Relaxed surfaces of Hg2SnGeAs4 (I-4)

Miller indices refer to the conventional cell with roughly a = 6.0 Å, c = 11.7 Å. A slab's termination, or an adsorbate's site, needn't be the most stable one. Unless it was free, the lattice is the bulk crystal's, which may come from another functional.

A (110) slab (12 As, 3 Ge, 6 Hg and 3 Sn atoms), relaxed in r2SCAN+rVV10 with the first 8 atoms held:
24
Lattice="7.2295 0 0 -2.201 6.8864 0 0 0 25.0665" pbc="T T F"
Hg 3.615 0 11.408
As 3.818 2.644 11.413
Ge -1.101 3.443 11.408
As -1.042 5.888 11.403
As 0.029 2.624 13.417
Hg 0 0 13.54
Sn 2.514 3.443 13.54
As 2.537 6.06 13.663
As 3.526 2.465 6.734
As -1.003 6.278 7.04
Hg 5.677 3.705 7.541
Ge 3.359 0.311 7.683
Hg 2.594 3.215 9.114
As 2.534 5.931 9.169
Sn 7.183 0.008 9.278
As 0.022 2.624 9.414
Ge 3.593 -0.001 15.677
As 3.684 2.449 15.657
As -0.883 5.957 15.665
Hg -0.981 3.234 15.825
Sn 7.001 0.346 17.294
Hg 2.084 3.639 17.372
As 2.425 6.237 17.784
As -0.126 2.671 18.297

A (001) slab (24 As, 6 Ge, 12 Hg and 6 Sn atoms), relaxed in r2SCAN+rVV10 with the first 28 atoms held:
48
Lattice="6.0294 0 0 0 12.0589 0 0 0 31.7958" pbc="T T F"
Hg 0 0 11.454
Sn 3.015 3.015 11.454
Hg 0 6.029 11.454
Sn 3.015 9.044 11.454
As 4.606 1.598 12.979
As 1.424 4.432 12.979
As 4.606 7.627 12.979
As 1.424 10.461 12.979
Hg 3.015 0 14.373
Ge 0 3.015 14.373
Hg 3.015 6.029 14.373
Ge 0 9.044 14.373
As 1.417 1.591 15.768
As 4.612 4.438 15.768
As 1.417 7.621 15.768
As 4.612 10.468 15.768
Sn 0 0 17.293
Hg 3.015 3.015 17.293
Sn 0 6.029 17.293
Hg 3.015 9.044 17.293
As 4.438 1.417 18.817
As 1.591 4.612 18.817
As 4.438 7.446 18.817
As 1.591 10.642 18.817
Ge 3.015 0 20.212
Hg 0 3.015 20.212
Ge 3.015 6.029 20.212
Hg 0 9.044 20.212
As 0.947 5.336 6.993
As 4.897 6.8 6.994
Ge 2.896 6.091 8.489
Hg 5.289 8.718 8.63
Hg 0.33 3.495 8.679
Ge 2.119 11.415 8.821
As 1.581 1.496 9.827
As 4.279 4.643 9.939
As 1.544 7.602 9.898
As 4.279 10.762 9.902
As 1.552 1.297 21.637
As 4.317 4.577 21.613
As 4.282 10.521 21.625
As 1.63 7.427 21.706
Sn 2.025 9.753 22.876
Hg 5.333 0.38 23.007
Hg 0.392 5.529 22.954
Sn 2.919 2.964 23.177
As 5.003 2.192 24.759
As 0.884 3.789 24.758

A (102) slab (20 As, 5 Ge, 10 Hg and 5 Sn atoms), relaxed in r2SCAN+rVV10 with the first 8 atoms held:
40
Lattice="6.0294 0 0 0 16.7861 0 0 0 22.8833" pbc="T T F"
As 1.417 16.599 11.334
Hg 3.015 1.896 11.439
As 1.591 4.104 11.423
Ge 3.015 6.092 11.439
Sn 3.015 10.289 11.439
Hg 3.015 14.485 11.439
As 1.598 8.085 11.451
As 1.424 12.367 11.549
As 1.144 4.094 6.927
As 1.294 8.612 6.915
As 1.562 12.39 6.991
As 1.213 16.558 7.243
Hg 2.331 6.311 7.568
Hg 2.534 2.066 7.701
Ge 2.567 10.362 7.778
Sn 2.693 14.537 7.893
As 4.455 10.281 9.248
As 4.595 1.873 9.337
Sn 0.018 4.081 9.264
Hg 0.064 8.079 9.273
Hg 0.088 12.326 9.265
Ge 6.021 16.692 9.343
As 4.349 6.102 9.362
As 4.733 14.596 9.422
As 4.442 6.239 13.425
Sn 6.004 16.479 13.538
As 4.587 1.925 13.564
Hg 0.027 4.182 13.556
As 4.583 10.328 13.582
Ge 6.024 12.317 13.595
As 4.562 14.303 13.577
Hg 0.262 8.289 13.734
Ge 2.683 1.854 14.941
Sn 2.555 6.016 15.183
Hg 2.476 14.333 15.194
Hg 2.487 10.191 15.253
As 1.465 16.733 15.7
As 1.499 3.725 15.831
As 1.024 12.297 15.771
As 1.32 7.995 16.16

A (114) slab (20 As, 5 Ge, 10 Hg and 5 Sn atoms), relaxed in r2SCAN+rVV10 with the first 12 atoms held:
40
Lattice="8.5269 0 0 4.2634 10.3343 0 0 0 26.3237" pbc="T T F"
Hg 4.263 3.299 11.957
Sn 8.527 3.299 11.957
As 4.387 5.923 12.008
As 8.404 5.915 12.014
As 10.654 9.355 13.039
Ge 6.395 6.707 13.162
Hg 10.659 6.707 13.162
As 6.4 9.152 13.178
As 4.14 2.397 14.423
As 8.65 2.405 14.417
Hg 4.263 10.115 14.366
Sn 8.527 10.115 14.366
As 1.115 2.507 6.773
Hg 7.686 4.021 7.593
As 6.631 6.386 7.87
Hg 0.331 0.522 8.063
As 2.503 5.625 8.166
As 5.016 2.038 8.43
Ge 2.634 3.221 8.619
As 8.78 9.996 9.032
Hg 8.764 6.292 9.391
Sn 4.547 6.557 9.465
As 4.247 9.196 9.906
As 6.289 2.219 10.677
Hg 6.819 10.027 10.746
Ge 10.614 10.107 10.709
As 2.11 2.372 10.819
Ge 2.164 3.257 15.539
As 6.403 5.909 15.498
Hg 6.335 3.241 15.627
As 2.435 5.67 15.558
Hg 8.758 6.731 16.337
As 4.082 8.917 16.786
As 8.522 9.293 16.91
Sn 4.417 6.204 17.312
Ge 10.691 10.228 17.362
Hg 1.519 0.325 17.483
As 2.168 2.706 17.898
As 6.198 2.116 18.14
Sn 8.23 3.825 18.108

A (123) slab (20 As, 5 Ge, 10 Hg and 5 Sn atoms), relaxed in r2SCAN+rVV10 with the first 16 atoms held:
40
Lattice="7.2295 0 0 -2.5143 13.2457 0 0 0 25.5744" pbc="T T F"
As -0.285 6.001 10.733
Hg 2.201 1.79 11.019
As 3.505 4.061 11.236
Hg 3.302 12.977 11.573
As -0.29 2.124 11.785
Sn -0.313 10.919 12.127
As 0.845 13.232 12.539
Ge 3.302 8.86 12.681
As 4.431 11.013 12.95
Hg -0.313 6.802 13.235
As 0.991 9.073 13.452
Hg 3.302 4.744 13.79
As 4.425 7.136 14.001
Sn -0.313 2.685 14.344
As 0.845 4.999 14.755
Ge 3.302 0.627 14.898
Sn 4.912 1.026 7.298
Ge -1.298 11.991 8.039
Hg 0.79 2.426 8.079
As 5.745 3.513 8.051
As 2.594 0.728 8.601
As 3.717 12.57 8.946
Hg 2.34 10.448 9.268
As -0.277 10.321 9.536
Sn 2.17 5.737 9.601
Hg 5.668 8.067 9.877
As 3.127 8.16 10.319
Ge 5.782 3.861 10.478
As 4.46 2.749 15.121
Hg 3.94 11.223 15.641
As 1.109 1.208 16.066
Hg 0.586 9.338 16.142
As 1.572 12.001 16.224
Sn 4.304 7.561 16.641
Ge 0.645 5.283 17.105
As -1.781 9.853 17.19
Hg 3.885 3.954 17.527
As 1.81 7.439 17.627
As 1.498 2.978 17.835
As 5.635 5.745 18.079

A (123) slab (20 As, 5 Ge, 10 Hg and 5 Sn atoms), relaxed in r2SCAN+rVV10 with the first 16 atoms held:
40
Lattice="7.2295 0 0 -2.5143 13.2457 0 0 0 25.5744" pbc="T T F"
As -0.285 6.001 10.733
Hg 2.201 1.79 11.019
As 3.505 4.061 11.236
Hg 3.302 12.977 11.573
As -0.29 2.124 11.785
Sn -0.313 10.919 12.127
As 0.845 13.232 12.539
Ge 3.302 8.86 12.681
As 4.431 11.013 12.95
Hg -0.313 6.802 13.235
As 0.991 9.073 13.452
Hg 3.302 4.744 13.79
As 4.425 7.136 14.001
Sn -0.313 2.685 14.344
As 0.845 4.999 14.755
Ge 3.302 0.627 14.898
Sn 4.912 1.009 7.366
Ge -1.3 11.959 7.943
Hg 0.795 2.424 8.083
As 5.748 3.513 8.063
As 2.575 0.705 8.607
As 3.734 12.533 8.965
Hg 2.372 10.4 9.291
Sn 2.162 5.705 9.529
As -0.261 10.347 9.527
Hg -1.531 8.114 9.901
As 3.14 8.114 10.349
Ge 5.772 3.858 10.491
As 4.474 2.695 15.159
As 1.134 10.746 15.363
Hg 3.741 10.616 15.629
As 1.085 1.098 16.027
Sn 4.258 7.307 16.71
Ge 0.636 5.014 17.138
Hg 0.339 8.693 17.073
As 5.174 9.631 17.499
Hg 3.866 3.743 17.607
As 1.475 2.756 17.851
As 1.942 6.927 18.018
As 5.651 5.515 18.122

A (213) slab (40 As, 10 Ge, 20 Hg and 10 Sn atoms), relaxed in r2SCAN+rVV10 with the first 32 atoms held:
80
Lattice="13.4822 0 0 -2.6964 14.2054 0 0 0 25.3627" pbc="T T F"
As 0.631 4.006 10.655
As -0.717 11.109 10.655
Sn 12.134 2.303 10.874
Sn 10.786 9.406 10.874
As 3.255 0.641 11.152
As 1.907 7.744 11.152
Ge 0 6.238 11.428
Ge -1.348 13.341 11.428
As 4.762 4.642 11.573
As 3.414 11.745 11.573
Hg 2.696 3.071 11.982
Hg 1.348 10.174 11.982
As 7.531 1.459 12.332
As 6.182 8.561 12.332
Hg 4.045 7.006 12.536
Hg 2.696 14.109 12.536
As 8.72 5.542 12.871
As 7.372 12.644 12.871
Sn 6.741 3.839 13.09
Sn 5.393 10.941 13.09
As 11.344 2.177 13.369
As 9.996 9.28 13.369
Ge 9.438 0.671 13.644
Ge 8.089 7.774 13.644
As -0.631 6.178 13.79
As -1.979 13.281 13.79
Hg 10.786 4.606 14.199
Hg 9.438 11.709 14.199
As 2.138 2.994 14.548
As 0.789 10.097 14.548
Hg 0 1.439 14.753
Hg -1.348 8.542 14.753
As 1.225 8.922 6.962
As 3.984 5.827 7.633
As 2.942 12.799 7.898
As 6.078 2.631 8.264
Hg -0.524 7.813 8.332
Hg 1.579 0.656 8.407
As 5.067 9.774 8.44
Hg 1.026 11.063 8.508
Sn 4.34 0.736 8.728
Hg 2.024 4.677 8.667
Sn 3.028 8.104 8.713
As 7.512 6.146 8.799
As 9.34 9.562 8.754
As 10.459 3.048 9.039
Ge 5.572 4.821 9.255
Hg 8.352 11.72 9.481
Ge 4.601 11.912 9.532
Hg 7.012 8.521 9.749
Hg 8.186 2.051 9.766
As 10.322 14.136 9.977
As 11.508 6.942 10.215
Hg 9.397 5.075 10.294
As 6.609 13.285 10.402
As 4.455 0.149 15.11
As 3.278 7.218 15.181
Sn 1.398 5.377 15.254
Sn -0.019 12.408 15.373
As 5.862 3.68 15.586
As 4.495 10.861 15.715
Hg 5.569 6.24 15.947
Hg 4.006 13.449 15.903
As 8.997 0.531 16.045
As 7.747 7.705 16.076
Ge 2.458 9.365 16.083
Ge 3.823 2.304 16.285
Hg 8.27 3.012 16.37
Hg 6.925 10.16 16.421
As 10.051 4.906 16.842
As 8.888 11.879 16.803
Ge 10.661 10.253 17.105
Ge 12.121 3.892 17.315
As -0.781 7.626 17.277
As 13.007 1.726 17.405
As 0.412 5.529 17.729
As -0.748 11.334 17.831
Sn 10.899 0.112 17.941
Sn 9.913 7.576 17.888
As 0.735 9.329 18.16
